Relaxed structures: Y2C3N6

In Y2C3N6, one Y atom in 6 was replaced by Cr, Pd or Au. All runs used one cell of 33 atoms, in which the atoms and the lattice relaxed.

Y2C3N6 (P-1), relaxed in r2SCAN (VASP):
{"group": "P-1", "cell": {"a": 3.775, "b": 5.225, "c": 7.391, "alpha": 95.71, "beta": 104.79, "gamma": 90.01}, "sites": [["C", "1a", 0, 0, 0], ["C", "2i", 0.3284, 0.9057, 0.6568], ["N", "2i", 0.012, 0.2356, 0.0239], ["N", "2i", 0.31, 0.668, 0.6199], ["N", "2i", 0.3434, 0.1379, 0.6869], ["Y", "2i", 0.1342, 0.5704, 0.2683]]}

Y2C3N6 (P-1), relaxed in PBEsol (VASP):
{"group": "P-1", "cell": {"a": 3.744, "b": 5.213, "c": 7.304, "alpha": 95.31, "beta": 104.85, "gamma": 90.01}, "sites": [["C", "1a", 0, 0, 0], ["C", "2i", 0.3284, 0.9049, 0.6568], ["N", "2i", 0.0128, 0.2368, 0.0258], ["N", "2i", 0.3095, 0.6661, 0.619], ["N", "2i", 0.3439, 0.1383, 0.688], ["Y", "2i", 0.1342, 0.5704, 0.2684]]}

Y2C3N6 (P-1), relaxed in SG4 (VASP):
{"group": "P-1", "cell": {"a": 3.746, "b": 5.205, "c": 7.309, "alpha": 95.42, "beta": 104.85, "gamma": 90.01}, "sites": [["C", "1a", 0, 0, 0], ["C", "2i", 0.3283, 0.9052, 0.6566], ["N", "2i", 0.0125, 0.2366, 0.0252], ["N", "2i", 0.3096, 0.6665, 0.6192], ["N", "2i", 0.3437, 0.1385, 0.6875], ["Y", "2i", 0.1343, 0.5702, 0.2684]]}

Cr substituting for Y in Y2C3N6 (P-1), 1 in 6, spin-polarized, relaxed in r2SCAN (VASP):
33
Lattice="0.632 3.6622 -5.1377 -7.2346 -1.8316 0.1654 -0.6358 7.341 5.1494" pbc="T T T"
C -6.47 1.872 -4.752
N -6.41 1.852 -3.52
N -4.031 3.526 -3.483
Y -1.528 3.67 -2.887
Cr -4.633 1.856 -2.268
Y -5.069 5.396 -2.092
N -2.63 1.841 -1.681
N -2.614 5.49 -1.66
N -0.327 3.622 -1.058
N -0.029 7.307 -1.121
N -4.89 0.298 -0.759
N -4.926 3.368 -0.813
N -4.856 7.337 -0.644
C -2.47 1.837 -0.446
C -2.478 5.517 -0.428
C -2.386 9.171 -0.406
C -0.181 3.633 0.128
C -0.017 7.317 0.094
C -4.806 0.09 0.436
C -4.851 3.475 0.405
C -4.777 7.424 0.559
N -2.35 1.821 0.749
N -2.404 5.552 0.78
N -2.252 9.155 0.791
N -7.318 1.802 1.529
N -7.247 5.505 1.489
N -4.741 3.626 1.629
N -4.645 7.501 1.793
Y -2.25 3.672 2.272
Y -2.149 7.346 2.345
Y -5.654 5.6 3.069
N -3.2 5.527 3.503
N -0.592 7.398 4.141

Cr substituting for Y in Y2C3N6 (P-1), 1 in 6, spin-polarized, relaxed in PBEsol (VASP):
33
Lattice="0.6003 3.6264 -5.1244 -7.1466 -1.8121 0.1322 -0.6066 7.27 5.1364" pbc="T T T"
C -6.408 1.852 -4.774
N -6.327 1.829 -3.54
N -3.999 3.478 -3.486
Y -1.531 3.633 -2.898
Cr -4.595 1.838 -2.277
Y -5.021 5.339 -2.108
N -2.615 1.828 -1.698
N -2.602 5.434 -1.679
N -0.354 3.593 -1.071
N -0.048 7.235 -1.134
N -4.839 0.322 -0.779
N -4.876 3.318 -0.826
N -4.809 7.262 -0.658
C -2.439 1.827 -0.46
C -2.451 5.464 -0.442
C -2.357 9.078 -0.42
C -0.183 3.602 0.118
C -0.018 7.246 0.087
C -4.749 0.097 0.418
C -4.791 3.437 0.395
C -4.717 7.352 0.549
N -2.312 1.809 0.74
N -2.363 5.504 0.769
N -2.207 9.059 0.781
N -7.208 1.786 1.488
N -7.14 5.455 1.452
N -4.675 3.6 1.623
N -4.575 7.435 1.787
Y -2.216 3.639 2.255
Y -2.114 7.277 2.334
Y -5.574 5.548 3.042
N -3.156 5.474 3.474
N -0.576 7.326 4.12

Pd substituting for Y in Y2C3N6 (P-1), 1 in 6, spin-polarized, relaxed in r2SCAN (VASP):
33
Lattice="0.647 3.7725 -5.2247 -7.1932 -1.8727 0.1981 -0.633 7.4073 5.1257" pbc="T T T"
C -6.426 1.952 -4.837
N -6.401 1.97 -3.597
N -3.918 3.796 -3.492
Y -1.509 3.766 -2.926
Pd -4.588 1.926 -2.419
Y -5.01 5.52 -2.162
N -2.629 1.883 -1.691
N -2.526 5.635 -1.692
N -0.007 7.485 -1.207
N -0.31 3.597 -1.092
N -4.914 3.569 -0.811
N -4.862 0.024 -0.702
N -4.81 7.499 -0.744
C -2.426 5.615 -0.457
C -2.356 9.333 -0.49
C -2.508 1.857 -0.445
C -0.013 7.463 0.008
C -0.174 3.631 0.097
C -4.82 3.576 0.405
C -4.742 0.022 0.494
C -4.733 7.526 0.46
N -2.37 1.826 0.747
N -2.263 9.298 0.714
N -2.392 5.603 0.755
N -7.217 5.577 1.438
N -7.285 1.782 1.533
N -4.693 3.639 1.642
N -4.601 7.527 1.7
Y -2.238 3.713 2.271
Y -2.148 7.434 2.272
Y -5.583 5.607 2.996
N -3.142 5.596 3.499
N -0.603 7.44 4.094

Pd substituting for Y in Y2C3N6 (P-1), 1 in 6, spin-polarized, relaxed in PBEsol (VASP) (doubtful):
33
Lattice="0.6326 3.7304 -5.2063 -7.1366 -1.8549 0.1823 -0.6106 7.3103 5.0985" pbc="T T T"
C -6.374 1.907 -4.81
N -6.342 1.918 -3.569
N -3.883 3.792 -3.532
Y -1.508 3.716 -2.933
Pd -4.536 1.862 -2.346
Y -4.978 5.43 -2.168
N -2.585 1.861 -1.686
N -2.536 5.568 -1.707
N -0.01 7.363 -1.214
N -0.358 3.593 -1.086
N -4.88 3.431 -0.88
N -4.863 0.081 -0.766
N -4.771 7.399 -0.756
C -2.42 5.546 -0.468
C -2.337 9.205 -0.501
C -2.437 1.839 -0.439
C -0.008 7.354 0.006
C -0.192 3.624 0.103
C -4.772 3.462 0.345
C -4.704 0.089 0.44
C -4.684 7.45 0.451
N -2.373 5.534 0.749
N -2.226 9.16 0.705
N -2.3 1.807 0.758
N -7.145 5.5 1.424
N -7.221 1.786 1.526
N -4.646 3.568 1.58
N -4.54 7.466 1.696
Y -2.217 3.664 2.261
Y -2.109 7.333 2.273
Y -5.544 5.546 2.983
N -3.127 5.52 3.466
N -0.574 7.33 4.08

Au substituting for Y in Y2C3N6 (P-1), 1 in 6, relaxed in r2SCAN (VASP):
33
Lattice="0.5981 3.8303 -5.2308 -7.1006 -1.9124 0.1355 -0.6024 7.6579 5.2281" pbc="T T T"
C -6.395 1.953 -5.029
N -6.322 1.98 -3.79
N -3.971 3.943 -3.409
Y -1.505 3.868 -2.924
Au -4.485 1.946 -2.807
Y -4.983 5.723 -2.146
N -2.631 1.92 -1.794
N -2.442 5.761 -1.673
N -0.072 7.737 -1.169
N -0.253 3.672 -1.116
N -4.788 -0.146 -0.618
N -4.802 4.045 -0.563
N -4.789 7.658 -0.638
C -2.583 1.91 -0.531
C -2.351 5.761 -0.436
C -2.334 9.604 -0.42
C -0.032 7.691 0.046
C -0.142 3.698 0.083
C -4.705 -0.004 0.559
C -4.749 3.92 0.626
C -4.712 7.602 0.558
N -2.431 1.884 0.661
N -2.323 5.773 0.778
N -2.261 9.602 0.792
N -7.097 5.741 1.413
N -7.183 1.803 1.458
N -4.582 7.554 1.807
N -4.631 3.806 1.876
Y -2.217 3.842 2.297
Y -2.134 7.636 2.27
Y -5.503 5.723 3.07
N -3.055 5.775 3.576
N -0.618 7.664 4.087

Au substituting for Y in Y2C3N6 (P-1), 1 in 6, relaxed in PBEsol (VASP):
33
Lattice="0.5709 3.8022 -5.2209 -7.011 -1.9003 0.1072 -0.5723 7.6032 5.2197" pbc="T T T"
C -6.331 1.937 -5.052
N -6.244 1.966 -3.81
N -3.934 3.912 -3.407
Y -1.501 3.837 -2.933
Au -4.433 1.926 -2.824
Y -4.926 5.683 -2.163
N -2.607 1.906 -1.807
N -2.424 5.719 -1.689
N -0.085 7.674 -1.176
N -0.273 3.651 -1.125
N -4.736 7.597 -0.654
N -4.729 -0.154 -0.636
N -4.743 4.026 -0.579
C -2.554 1.9 -0.539
C -2.326 5.719 -0.448
C -2.299 9.53 -0.43
C -0.028 7.625 0.044
C -0.141 3.677 0.077
C -4.642 -0.007 0.545
C -4.651 7.547 0.546
C -4.683 3.897 0.614
N -2.395 1.874 0.658
N -2.29 5.735 0.772
N -2.214 9.527 0.785
N -7.073 1.794 1.427
N -6.987 5.687 1.386
N -4.518 7.507 1.802
N -4.561 3.779 1.868
Y -2.179 3.815 2.287
Y -2.096 7.579 2.262
Y -5.423 5.679 3.051
N -3.003 5.732 3.551
N -0.601 7.608 4.07

Au substituting for Y in Y2C3N6 (P-1), 1 in 6, relaxed in SG4 (VASP):
33
Lattice="0.5758 3.809 -5.2145 -7.0182 -1.9027 0.1135 -0.5787 7.6162 5.2127" pbc="T T T"
C -6.329 1.934 -5.042
N -6.243 1.962 -3.804
N -3.939 3.917 -3.395
Y -1.503 3.845 -2.927
Au -4.424 1.926 -2.83
Y -4.93 5.697 -2.158
N -2.602 1.908 -1.806
N -2.426 5.731 -1.684
N -0.083 7.692 -1.174
N -0.281 3.661 -1.118
N -4.731 -0.163 -0.625
N -4.747 4.05 -0.569
N -4.736 7.611 -0.648
C -2.555 1.901 -0.54
C -2.33 5.731 -0.445
C -2.306 9.548 -0.428
C -0.029 7.645 0.043
C -0.152 3.684 0.081
C -4.654 7.56 0.55
C -4.647 -0.014 0.553
C -4.687 3.915 0.62
N -2.402 1.875 0.654
N -2.294 5.746 0.772
N -2.224 9.544 0.785
N -7.089 1.796 1.435
N -6.999 5.704 1.39
N -4.524 7.518 1.803
N -4.569 3.788 1.871
Y -2.186 3.823 2.287
Y -2.1 7.591 2.258
Y -5.43 5.688 3.05
N -3.01 5.743 3.549
N -0.602 7.615 4.063
